Relaxed structures from a DFT study of the etch step (*N)SiF3 + CHF3(g) → *N(CHF2) + SiF4(g) (CHF3 breaking the last Si-N back bond; once the site has reacted with 2 HF) on β-Si3N4(0001) with 6.0 F and 6.0 NH per nm²

They can include metastable forms and reference structures, such as a clean host or a free molecule. Learned potentials proposed many of the starting structures, and made any amorphous part.

A slab (F9H27N60Si45), relaxed in r2SCAN+rVV10 with the first 60 atoms held:
141
Lattice="13.1581 0 0 -6.5791 11.3953 0 0 0 22.5" pbc="T T F"
H 10.907 0.976 6
H 6.859 1.361 6
H 1.971 1.461 6
H 4.328 4.775 6
H 0.28 5.159 6
H 8.55 5.26 6
H -2.251 8.573 6
H 6.859 8.958 6
H 1.971 9.058 6
H 4.546 1.866 6.36
H -0.657 2.727 6.36
H 9.269 3.005 6.359
H -2.033 5.664 6.36
H 5.922 6.525 6.36
H 2.689 6.803 6.359
H 4.546 9.463 6.36
H -0.657 10.323 6.36
H -3.89 10.602 6.359
N 8.772 0 7.197
Si 10.487 0.212 7.197
Si 7.731 1.379 7.197
Si 1.52 2.207 7.197
N -0.203 2.392 7.197
N 4.609 2.426 7.197
N 8.752 2.779 7.197
N 2.193 3.798 7.197
Si 3.908 4.011 7.197
Si 1.152 5.177 7.197
Si 8.099 6.006 7.197
N -1.97 6.225 7.197
N 6.376 6.191 7.197
N 2.173 6.577 7.197
N -4.386 7.597 7.197
Si -2.672 7.809 7.197
Si 7.731 8.975 7.197
Si 1.52 9.804 7.197
N -0.203 9.989 7.197
N 4.609 10.023 7.197
N -4.406 10.375 7.197
N 4.386 0 8.649
N 10.985 1.02 8.649
N 1.97 1.372 8.649
N 6.783 1.406 8.649
Si 5.059 1.591 8.649
Si -1.152 2.42 8.649
Si 9.251 3.586 8.649
N -2.193 3.799 8.649
N 4.406 4.818 8.649
N 0.203 5.205 8.649
N 8.549 5.171 8.649
Si -1.52 5.389 8.649
Si 5.427 6.218 8.649
Si 2.672 7.384 8.649
N 4.386 7.597 8.649
N -2.173 8.617 8.649
N 1.97 8.969 8.649
N 6.782 9.003 8.649
Si 5.059 9.188 8.649
Si -1.152 10.017 8.649
Si -3.908 11.183 8.649
N 8.772 0 10.104
Si 10.488 0.202 10.092
Si 7.738 1.385 10.092
Si 1.51 2.211 10.092
N -0.218 2.387 10.104
N 4.623 2.417 10.104
N 8.754 2.795 10.104
N 2.193 3.798 10.104
Si 3.91 4.001 10.092
Si 1.16 5.184 10.092
Si 8.089 6.009 10.092
N -1.958 6.214 10.104
N 6.361 6.184 10.104
N 2.176 6.592 10.104
N -4.386 7.597 10.104
Si -2.67 7.799 10.092
Si 7.739 8.982 10.092
Si 1.51 9.808 10.092
N -0.218 9.984 10.104
N 4.621 10.013 10.104
N -4.403 10.391 10.104
N 10.949 1.029 11.535
N 1.996 1.399 11.535
N 6.793 1.371 11.536
N 4.37 4.827 11.536
N 0.214 5.169 11.536
N 8.575 5.197 11.536
N -2.209 8.626 11.536
N 1.996 8.995 11.536
N 6.792 8.968 11.535
Si 5.076 1.589 11.571
Si -1.162 2.406 11.57
Si 9.244 3.602 11.57
Si -1.503 5.387 11.57
Si 5.417 6.204 11.57
Si 2.665 7.4 11.57
Si 5.076 9.186 11.57
Si -1.162 10.003 11.57
Si -3.914 11.199 11.57
N 4.386 0 11.673
N -2.193 3.798 11.673
N 4.386 7.597 11.673
N -0.14 2.352 12.945
N 4.612 2.501 12.945
N 8.686 2.744 12.945
N 6.439 6.151 12.945
N -1.967 6.299 12.945
N 2.107 6.542 12.945
N -0.14 9.949 12.945
N 4.613 10.098 12.945
N -4.472 10.341 12.945
Si 10.464 0.231 12.98
Si 7.726 1.35 12.981
Si 1.547 2.218 12.98
Si 3.885 4.029 12.981
Si 1.147 5.149 12.98
Si 8.126 6.016 12.981
Si -2.694 7.828 12.98
Si 7.726 8.947 12.98
Si 1.547 9.814 12.981
N 8.772 0 13.132
N 2.193 3.798 13.133
N -4.386 7.597 13.133
H 4.641 1.979 13.812
H -0.607 2.59 13.811
H 9.123 3.031 13.812
H -1.937 5.778 13.812
H 5.973 6.389 13.812
H 2.546 6.827 13.812
H 4.642 9.576 13.812
H -0.607 10.183 13.812
H -4.035 10.627 13.812
F 10.924 1.073 14.254
F 6.767 1.327 14.254
F 2.047 1.399 14.254
F 4.345 4.871 14.254
F 0.188 5.125 14.254
F 8.625 5.197 14.254
F -2.234 8.67 14.254
F 6.767 8.924 14.254
F 2.046 8.995 14.254

A slab (F10H28N60Si45), relaxed in r2SCAN+rVV10 with the first 60 atoms held:
143
Lattice="13.1581 0 0 -6.5791 11.3953 0 0 0 22.5" pbc="T T F"
H 10.907 0.976 6
H 6.859 1.361 6
H 1.971 1.461 6
H 4.328 4.775 6
H 0.28 5.159 6
H 8.55 5.26 6
H -2.251 8.573 6
H 6.859 8.958 6
H 1.971 9.058 6
H 4.546 1.866 6.36
H -0.657 2.727 6.36
H 9.269 3.005 6.359
H -2.033 5.664 6.36
H 5.922 6.525 6.36
H 2.689 6.803 6.359
H 4.546 9.463 6.36
H -0.657 10.323 6.36
H -3.89 10.602 6.359
N 8.772 0 7.197
Si 10.487 0.212 7.197
Si 7.731 1.379 7.197
Si 1.52 2.207 7.197
N -0.203 2.392 7.197
N 4.609 2.426 7.197
N 8.752 2.779 7.197
N 2.193 3.798 7.197
Si 3.908 4.011 7.197
Si 1.152 5.177 7.197
Si 8.099 6.006 7.197
N -1.97 6.225 7.197
N 6.376 6.191 7.197
N 2.173 6.577 7.197
N -4.386 7.597 7.197
Si -2.672 7.809 7.197
Si 7.731 8.975 7.197
Si 1.52 9.804 7.197
N -0.203 9.989 7.197
N 4.609 10.023 7.197
N -4.406 10.375 7.197
N 4.386 0 8.649
N 10.985 1.02 8.649
N 1.97 1.372 8.649
N 6.783 1.406 8.649
Si 5.059 1.591 8.649
Si -1.152 2.42 8.649
Si 9.251 3.586 8.649
N -2.193 3.799 8.649
N 4.406 4.818 8.649
N 0.203 5.205 8.649
N 8.549 5.171 8.649
Si -1.52 5.389 8.649
Si 5.427 6.218 8.649
Si 2.672 7.384 8.649
N 4.386 7.597 8.649
N -2.173 8.617 8.649
N 1.97 8.969 8.649
N 6.782 9.003 8.649
Si 5.059 9.188 8.649
Si -1.152 10.017 8.649
Si -3.908 11.183 8.649
Si 10.491 0.19 10.082
Si 7.746 1.372 10.084
Si 1.511 2.185 10.145
N -0.222 2.396 10.09
N 4.632 2.425 10.1
N 8.759 2.787 10.101
N 2.195 3.779 10.111
Si 3.906 4.002 10.089
Si 1.165 5.162 10.089
Si 8.088 6.016 10.089
N -1.942 6.224 10.107
N 6.363 6.191 10.1
N 2.164 6.586 10.102
N -4.383 7.599 10.103
Si -2.667 7.807 10.095
Si 7.745 8.992 10.092
Si 1.505 9.799 10.094
N -0.22 9.984 10.104
N 4.626 10.01 10.104
N -4.399 10.4 10.113
N 2.202 11.384 10.1
N 10.962 1.019 11.532
N 6.812 1.335 11.521
Si -1.211 2.429 11.49
N 4.34 4.867 11.512
N 0.224 5.105 11.545
N 8.567 5.196 11.532
N -2.213 8.639 11.536
N 1.983 8.981 11.539
N 6.793 8.959 11.533
N 1.912 1.377 11.62
Si 5.104 1.614 11.567
Si 9.226 3.605 11.566
Si -1.488 5.4 11.57
Si 5.414 6.213 11.561
Si 2.659 7.386 11.57
Si 5.081 9.179 11.567
Si -1.172 10.026 11.569
Si -3.922 11.216 11.6
N 4.387 0.029 11.667
N 10.952 3.817 11.657
N 4.379 7.601 11.673
N -0.206 2.363 12.946
N 4.832 2.634 12.911
N 8.697 2.728 12.937
N 6.435 6.154 12.936
N -1.944 6.311 12.943
N 2.105 6.516 12.944
N -0.155 9.952 12.948
N 4.623 10.098 12.939
Si 10.439 0.209 12.965
Si 7.726 1.34 12.973
Si 3.924 4.052 12.969
Si 1.195 5.091 12.976
Si 8.119 6.008 12.98
Si -2.692 7.833 12.979
Si 7.725 8.925 12.98
Si 1.527 9.797 12.982
N -4.474 10.312 12.957
N 8.777 7.58 13.133
N 2.185 11.378 13.127
N 2.24 3.747 13.169
Si 1.712 2.096 13.278
H -0.522 1.553 13.481
H -0.478 3.113 13.585
H 4.828 2.103 13.773
H 9.085 3.051 13.814
H -1.89 5.806 13.818
H 5.964 6.374 13.804
H 2.573 6.778 13.803
H 4.646 9.576 13.806
H -0.618 10.213 13.81
H -4.006 10.578 13.815
F 2.982 1.222 13.863
F 10.941 1.043 14.236
F 4.341 4.941 14.23
F 0.178 5.019 14.213
F 8.616 5.175 14.245
F 6.753 8.891 14.244
F 6.792 1.307 14.262
F -2.237 8.664 14.259
F 2.036 8.98 14.251
F 1.062 1.873 14.782

A slab (F11H29N60Si45), relaxed in r2SCAN+rVV10 with the first 60 atoms held:
145
Lattice="13.1581 0 0 -6.5791 11.3953 0 0 0 22.5" pbc="T T F"
H 10.907 0.976 6
H 6.859 1.361 6
H 1.971 1.461 6
H 4.328 4.775 6
H 0.28 5.159 6
H 8.55 5.26 6
H -2.251 8.573 6
H 6.859 8.958 6
H 1.971 9.058 6
H 4.546 1.866 6.36
H -0.657 2.727 6.36
H 9.269 3.005 6.359
H -2.033 5.664 6.36
H 5.922 6.525 6.36
H 2.689 6.803 6.359
H 4.546 9.463 6.36
H -0.657 10.323 6.36
H -3.89 10.602 6.359
N 8.772 0 7.197
Si 10.487 0.212 7.197
Si 7.731 1.379 7.197
Si 1.52 2.207 7.197
N -0.203 2.392 7.197
N 4.609 2.426 7.197
N 8.752 2.779 7.197
N 2.193 3.798 7.197
Si 3.908 4.011 7.197
Si 1.152 5.177 7.197
Si 8.099 6.006 7.197
N -1.97 6.225 7.197
N 6.376 6.191 7.197
N 2.173 6.577 7.197
N -4.386 7.597 7.197
Si -2.672 7.809 7.197
Si 7.731 8.975 7.197
Si 1.52 9.804 7.197
N -0.203 9.989 7.197
N 4.609 10.023 7.197
N -4.406 10.375 7.197
N 4.386 0 8.649
N 10.985 1.02 8.649
N 1.97 1.372 8.649
N 6.783 1.406 8.649
Si 5.059 1.591 8.649
Si -1.152 2.42 8.649
Si 9.251 3.586 8.649
N -2.193 3.799 8.649
N 4.406 4.818 8.649
N 0.203 5.205 8.649
N 8.549 5.171 8.649
Si -1.52 5.389 8.649
Si 5.427 6.218 8.649
Si 2.672 7.384 8.649
N 4.386 7.597 8.649
N -2.173 8.617 8.649
N 1.97 8.969 8.649
N 6.782 9.003 8.649
Si 5.059 9.188 8.649
Si -1.152 10.017 8.649
Si -3.908 11.183 8.649
N 8.757 0.012 10.104
Si 10.471 0.2 10.079
Si 7.725 1.402 10.1
Si 1.522 2.219 10.081
N -0.215 2.379 10.115
N 4.621 2.426 10.093
N 8.768 2.794 10.111
Si 3.903 4.009 10.108
Si 1.153 5.211 10.133
Si 8.088 5.99 10.099
N -1.966 6.198 10.112
N 6.359 6.153 10.109
N 2.19 6.599 10.09
N 8.769 7.578 10.103
Si -2.673 7.788 10.092
Si 7.745 8.966 10.086
Si 1.504 9.814 10.086
N -0.221 9.98 10.106
N 4.626 10.028 10.095
N -4.385 10.357 10.088
N 2.18 3.809 10.153
N 2.055 1.331 11.416
N 10.926 1.014 11.539
N 6.766 1.413 11.544
N 8.596 5.185 11.542
Si 2.725 7.433 11.518
N -2.221 8.616 11.539
N 2.012 9.011 11.519
N 6.811 8.991 11.534
Si -3.883 11.152 11.547
Si 5.04 1.606 11.574
Si -1.17 2.368 11.551
Si 9.265 3.591 11.584
N 4.328 4.827 11.568
N 0.227 5.278 11.6
Si -1.492 5.391 11.592
Si 5.409 6.187 11.576
N 4.435 7.62 11.606
Si 5.101 9.199 11.552
Si -1.161 9.985 11.575
N -2.149 3.77 11.699
N -2.173 11.383 11.687
H 2.426 1.926 12.148
H 0.405 1.04 12.66
N 4.417 2.499 12.907
N 6.442 6.145 12.938
N 2.299 6.573 12.881
N -0.153 9.895 12.95
N 4.606 10.101 12.932
N -4.49 10.364 12.949
Si 10.387 0.195 12.959
Si 7.694 1.365 12.988
N -0.107 1.871 12.978
N 8.709 2.724 12.953
Si 3.754 4.073 13.036
Si 8.128 6.012 12.984
N -2.017 6.269 12.958
Si -2.701 7.815 12.99
Si 7.729 8.954 12.988
Si 1.527 9.784 12.975
Si 1.077 5.42 13.134
N 8.764 7.6 13.133
N 2.135 11.383 13.125
N 2.054 4.002 13.426
H -0.795 1.549 13.672
H 4.267 1.912 13.721
H 2.649 6.963 13.747
H 9.125 3.024 13.827
H -1.905 5.779 13.838
H 5.964 6.264 13.823
H 4.63 9.568 13.793
H -0.623 10.094 13.824
H -4.079 10.698 13.813
F -0.282 4.013 13.919
Si 1.003 2.835 14.113
F 6.722 1.367 14.244
F 2.062 1.576 14.227
F 10.853 1.023 14.261
F 4.402 4.849 14.271
F 8.605 5.191 14.261
F -2.239 8.658 14.259
F 6.758 8.949 14.251
F 2.059 8.995 14.25
F 0.388 6.167 14.376
F 0.586 2.709 15.645

A slab (F11H29N60Si45), relaxed in r2SCAN+rVV10 with the first 60 atoms held:
145
Lattice="13.1581 0 0 -6.5791 11.3953 0 0 0 22.5" pbc="T T F"
H 10.91 0.98 6
H 6.86 1.36 6
H 1.97 1.46 6
H 4.33 4.77 6
H 0.28 5.16 6
H 8.55 5.26 6
H -2.25 8.57 6
H 6.86 8.96 6
H 1.97 9.06 6
H 4.55 1.87 6.36
H -0.66 2.73 6.36
H 9.27 3 6.36
H -2.03 5.66 6.36
H 5.92 6.52 6.36
H 2.69 6.8 6.36
H 4.55 9.46 6.36
H -0.66 10.32 6.36
H -3.89 10.6 6.36
N 8.77 0 7.2
Si 10.49 0.21 7.2
Si 7.73 1.38 7.2
Si 1.52 2.21 7.2
N -0.2 2.39 7.2
N 4.61 2.43 7.2
N 8.75 2.78 7.2
N 2.19 3.8 7.2
Si 3.91 4.01 7.2
Si 1.15 5.18 7.2
Si 8.1 6.01 7.2
N -1.97 6.22 7.2
N 6.38 6.19 7.2
N 2.17 6.58 7.2
N 8.768 7.6 7.2
Si -2.67 7.81 7.2
Si 7.73 8.98 7.2
Si 1.52 9.8 7.2
N -0.2 9.99 7.2
N 4.61 10.02 7.2
N -4.41 10.38 7.2
N 4.39 0 8.65
N 10.98 1.02 8.65
N 1.97 1.37 8.65
N 6.78 1.41 8.65
Si 5.06 1.59 8.65
Si -1.15 2.42 8.65
Si 9.25 3.59 8.65
N -2.19 3.8 8.65
N 4.41 4.82 8.65
N 0.2 5.2 8.65
N 8.55 5.17 8.65
Si -1.52 5.39 8.65
Si 5.43 6.22 8.65
Si 2.67 7.38 8.65
N 4.39 7.6 8.65
N -2.17 8.62 8.65
N 1.97 8.97 8.65
N 6.78 9 8.65
Si 5.06 9.19 8.65
Si -1.15 10.02 8.65
Si -3.91 11.18 8.65
N 8.77 0.005 10.101
Si 10.485 0.203 10.091
Si 7.737 1.391 10.093
Si 1.501 2.206 10.097
N -0.224 2.396 10.103
N 4.634 2.422 10.108
N 8.757 2.797 10.107
Si 3.913 3.999 10.102
Si 1.161 5.177 10.104
Si 8.091 6.005 10.094
N -1.937 6.219 10.111
N 6.362 6.18 10.104
N 2.173 6.59 10.101
N -4.381 7.59 10.105
Si -2.663 7.799 10.095
Si 7.744 8.976 10.09
Si 1.511 9.814 10.089
N -0.215 9.984 10.105
N 4.623 10.016 10.103
N -4.387 10.369 10.098
N 2.198 3.794 10.151
N 10.948 1.026 11.534
N 2.016 1.336 11.453
N 6.793 1.375 11.539
N 8.579 5.196 11.536
N -2.204 8.627 11.537
N 2.002 9.003 11.528
N 6.8 8.976 11.536
Si 5.074 1.585 11.572
Si -1.168 2.413 11.567
Si 9.25 3.604 11.572
N 4.357 4.838 11.554
N 0.239 5.148 11.567
Si -1.487 5.388 11.58
Si 5.421 6.218 11.568
Si 2.669 7.411 11.555
Si 5.084 9.193 11.567
Si -1.148 9.997 11.576
Si -3.895 11.173 11.567
N -2.188 3.808 11.672
N 4.389 7.605 11.664
N -2.175 11.385 11.689
H 2.119 1.931 12.265
N 4.606 2.505 12.947
N 8.696 2.741 12.946
N 6.457 6.189 12.927
N -1.97 6.301 12.944
N 2.12 6.561 12.928
N 4.62 10.101 12.942
Si 10.458 0.228 12.979
Si 7.73 1.35 12.979
N -0.21 2.376 12.991
Si 3.962 4.068 13.033
Si 1.157 5.175 13.026
Si 8.138 6.024 12.976
Si -2.686 7.832 12.983
Si 7.733 8.949 12.984
Si 1.556 9.808 12.981
N -0.13 9.929 12.951
N -4.463 10.341 12.956
N -4.376 7.603 13.137
N 2.19 11.393 13.128
H 0.22 1.472 13.157
N 2.276 3.924 13.493
H 4.744 2.009 13.82
H -0.772 2.598 13.805
H 9.124 3.033 13.816
H -1.935 5.785 13.815
H 6 6.433 13.796
H 2.621 6.805 13.774
H 4.646 9.579 13.809
H -0.597 10.17 13.817
H -3.98 10.593 13.809
F 8.622 5.198 14.25
F 2.073 8.994 14.249
F 10.91 1.03 14.281
F 6.768 1.332 14.252
F 4.572 4.894 14.253
F 0.145 5.24 14.253
F -2.225 8.673 14.256
F 6.769 8.924 14.254
F 2.069 1.362 14.464
Si 2.026 2.904 14.826
F 0.722 3.124 15.665
F 3.24 3.053 15.824

A slab (F11H29N60Si45), relaxed in r2SCAN+rVV10 with the first 60 atoms held:
145
Lattice="13.1581 0 0 -6.5791 11.3953 0 0 0 22.5" pbc="T T F"
H 10.91 0.98 6
H 6.86 1.36 6
H 1.97 1.46 6
H 4.33 4.77 6
H 0.28 5.16 6
H 8.55 5.26 6
H -2.25 8.57 6
H 6.86 8.96 6
H 1.97 9.06 6
H 4.55 1.87 6.36
H -0.66 2.73 6.36
H 9.27 3 6.36
H -2.03 5.66 6.36
H 5.92 6.52 6.36
H 2.69 6.8 6.36
H 4.55 9.46 6.36
H -0.66 10.32 6.36
H -3.89 10.6 6.36
N 8.77 0 7.2
Si 10.49 0.21 7.2
Si 7.73 1.38 7.2
Si 1.52 2.21 7.2
N -0.2 2.39 7.2
N 4.61 2.43 7.2
N 8.75 2.78 7.2
N 2.19 3.8 7.2
Si 3.91 4.01 7.2
Si 1.15 5.18 7.2
Si 8.1 6.01 7.2
N -1.97 6.22 7.2
N 6.38 6.19 7.2
N 2.17 6.58 7.2
N 8.768 7.6 7.2
Si -2.67 7.81 7.2
Si 7.73 8.98 7.2
Si 1.52 9.8 7.2
N -0.2 9.99 7.2
N 4.61 10.02 7.2
N -4.41 10.38 7.2
N 4.39 0 8.65
N 10.98 1.02 8.65
N 1.97 1.37 8.65
N 6.78 1.41 8.65
Si 5.06 1.59 8.65
Si -1.15 2.42 8.65
Si 9.25 3.59 8.65
N -2.19 3.8 8.65
N 4.41 4.82 8.65
N 0.2 5.2 8.65
N 8.55 5.17 8.65
Si -1.52 5.39 8.65
Si 5.43 6.22 8.65
Si 2.67 7.38 8.65
N 4.39 7.6 8.65
N -2.17 8.62 8.65
N 1.97 8.97 8.65
N 6.78 9 8.65
Si 5.06 9.19 8.65
Si -1.15 10.02 8.65
Si -3.91 11.18 8.65
N 8.771 0.006 10.096
Si 10.486 0.202 10.09
Si 7.74 1.391 10.091
Si 1.499 2.206 10.101
N -0.224 2.394 10.099
N 4.635 2.42 10.102
N 8.754 2.801 10.107
Si 3.916 3.997 10.106
Si 1.162 5.178 10.102
Si 8.089 6.007 10.094
N -1.938 6.219 10.111
N 6.358 6.181 10.108
N 2.175 6.591 10.102
N -4.383 7.592 10.106
Si -2.665 7.798 10.094
Si 7.742 8.979 10.093
Si 1.513 9.816 10.087
N -0.213 9.98 10.103
N 4.623 10.014 10.104
N -4.39 10.373 10.101
N 2.199 3.794 10.16
N 10.947 1.027 11.53
N 2.016 1.339 11.464
N 6.795 1.372 11.533
N 8.575 5.202 11.539
N -2.201 8.62 11.538
N 2.006 9.01 11.526
N 6.802 8.99 11.544
Si 5.078 1.571 11.556
Si -1.171 2.412 11.564
Si 9.246 3.607 11.573
N 4.362 4.829 11.567
N 0.238 5.151 11.562
Si -1.489 5.385 11.578
Si 5.417 6.217 11.574
Si 2.663 7.416 11.558
Si 5.081 9.195 11.572
Si -1.143 9.989 11.574
Si -3.894 11.176 11.568
N -2.193 3.809 11.667
N 4.386 7.604 11.67
N -2.174 11.373 11.682
H 2.139 1.946 12.269
N 4.579 2.466 12.92
N 8.688 2.747 12.946
N 6.452 6.194 12.934
N 2.087 6.581 12.931
N -0.126 9.927 12.95
N 4.615 10.104 12.944
Si 10.462 0.236 12.98
Si 7.725 1.354 12.979
N -0.201 2.42 12.959
Si 3.971 4.032 13.036
Si 1.158 5.169 13.016
Si 8.134 6.032 12.978
N -1.963 6.297 12.95
Si -2.682 7.826 12.983
Si 7.735 8.962 12.991
Si 1.561 9.815 12.98
N -4.46 10.363 12.978
N 8.77 0.005 13.128
N -4.374 7.611 13.138
H 0.31 1.572 13.164
N 2.295 3.954 13.543
H 4.582 1.934 13.781
H -0.699 2.694 13.794
H 9.122 3.033 13.815
H -1.957 5.769 13.814
H 5.997 6.445 13.803
H 2.591 6.817 13.779
H 4.635 9.583 13.812
H -0.59 10.18 13.814
H -3.867 10.503 13.79
F 6.759 1.332 14.246
F 2.081 9.003 14.248
F 10.918 1.046 14.273
F 4.623 4.79 14.287
F 0.153 5.169 14.264
F 8.624 5.209 14.252
F -2.227 8.68 14.252
F 6.769 8.926 14.259
Si 2.115 3.452 15.16
F 3.273 2.425 15.494
F 0.784 2.696 15.514
F 2.243 4.634 16.186

A slab (F11H29N60Si45), relaxed in r2SCAN+rVV10 with the first 60 atoms held:
145
Lattice="13.1581 0 0 -6.5791 11.3953 0 0 0 25" pbc="T T F"
H 10.91 0.98 6
H 6.86 1.36 6
H 1.97 1.46 6
H 4.33 4.77 6
H 0.28 5.16 6
H 8.55 5.26 6
H -2.25 8.57 6
H 6.86 8.96 6
H 1.97 9.06 6
H 4.55 1.87 6.36
H -0.66 2.73 6.36
H 9.27 3 6.36
H -2.03 5.66 6.36
H 5.92 6.52 6.36
H 2.69 6.8 6.36
H 4.55 9.46 6.36
H -0.66 10.32 6.36
H -3.89 10.6 6.36
N 8.77 0 7.2
Si 10.49 0.21 7.2
Si 7.73 1.38 7.2
Si 1.52 2.21 7.2
N -0.2 2.39 7.2
N 4.61 2.43 7.2
N 8.75 2.78 7.2
N 2.19 3.8 7.2
Si 3.91 4.01 7.2
Si 1.15 5.18 7.2
Si 8.1 6.01 7.2
N -1.97 6.22 7.2
N 6.38 6.19 7.2
N 2.17 6.58 7.2
N 8.768 7.6 7.2
Si -2.67 7.81 7.2
Si 7.73 8.98 7.2
Si 1.52 9.8 7.2
N -0.2 9.99 7.2
N 4.61 10.02 7.2
N -4.41 10.38 7.2
N 4.39 0 8.65
N 10.98 1.02 8.65
N 1.97 1.37 8.65
N 6.78 1.41 8.65
Si 5.06 1.59 8.65
Si -1.15 2.42 8.65
Si 9.25 3.59 8.65
N -2.19 3.8 8.65
N 4.41 4.82 8.65
N 0.2 5.2 8.65
N 8.55 5.17 8.65
Si -1.52 5.39 8.65
Si 5.43 6.22 8.65
Si 2.67 7.38 8.65
N 4.39 7.6 8.65
N -2.17 8.62 8.65
N 1.97 8.97 8.65
N 6.78 9 8.65
Si 5.06 9.19 8.65
Si -1.15 10.02 8.65
Si -3.91 11.18 8.65
N 8.77 0.005 10.102
Si 10.485 0.203 10.091
Si 7.737 1.391 10.093
Si 1.501 2.206 10.097
N -0.224 2.396 10.103
N 4.635 2.422 10.108
N 8.756 2.798 10.107
Si 3.913 3.999 10.102
Si 1.161 5.177 10.103
Si 8.092 6.005 10.094
N -1.937 6.219 10.111
N 6.362 6.179 10.104
N 2.173 6.59 10.101
N -4.381 7.589 10.106
Si -2.663 7.799 10.095
Si 7.744 8.976 10.09
Si 1.511 9.814 10.089
N -0.215 9.984 10.105
N 4.623 10.016 10.103
N -4.387 10.37 10.098
N 2.197 3.794 10.151
N 10.948 1.026 11.534
N 2.015 1.337 11.454
N 6.793 1.375 11.539
N 8.579 5.196 11.536
N -2.204 8.627 11.537
N 2.003 9.003 11.528
N 6.801 8.976 11.536
Si 5.074 1.585 11.572
Si -1.168 2.413 11.568
Si 9.25 3.604 11.572
N 4.357 4.838 11.554
N 0.239 5.148 11.567
Si -1.487 5.388 11.58
Si 5.421 6.218 11.568
Si 2.669 7.411 11.555
Si 5.084 9.193 11.567
Si -1.148 9.997 11.576
Si -3.895 11.173 11.567
N -2.188 3.808 11.672
N 4.39 7.605 11.663
N -2.175 11.385 11.689
H 2.119 1.931 12.266
N 4.606 2.505 12.947
N 8.696 2.741 12.946
N 6.457 6.189 12.927
N -1.97 6.301 12.944
N 2.12 6.561 12.928
N 4.62 10.101 12.942
Si 10.458 0.228 12.979
Si 7.731 1.35 12.979
N -0.211 2.375 12.992
Si 3.962 4.067 13.033
Si 1.157 5.175 13.026
Si 8.138 6.024 12.976
Si -2.686 7.832 12.983
Si 7.733 8.949 12.984
Si 1.555 9.808 12.981
N -0.13 9.928 12.951
N -4.463 10.341 12.956
N -4.376 7.603 13.138
N 2.19 11.392 13.128
H 0.219 1.471 13.158
N 2.275 3.923 13.493
H 4.75 2.011 13.821
H -0.773 2.598 13.806
H 9.121 3.035 13.817
H -1.93 5.787 13.815
H 6 6.433 13.796
H 2.62 6.807 13.775
H 4.651 9.581 13.81
H -0.597 10.166 13.817
H -3.979 10.592 13.809
F 2.072 8.994 14.249
F 10.91 1.029 14.281
F 6.768 1.332 14.252
F 4.572 4.893 14.253
F 0.146 5.242 14.253
F 8.621 5.197 14.25
F -2.225 8.674 14.256
F 6.768 8.924 14.254
F 2.071 1.362 14.465
Si 2.025 2.905 14.826
F 0.717 3.122 15.66
F 3.235 3.057 15.827
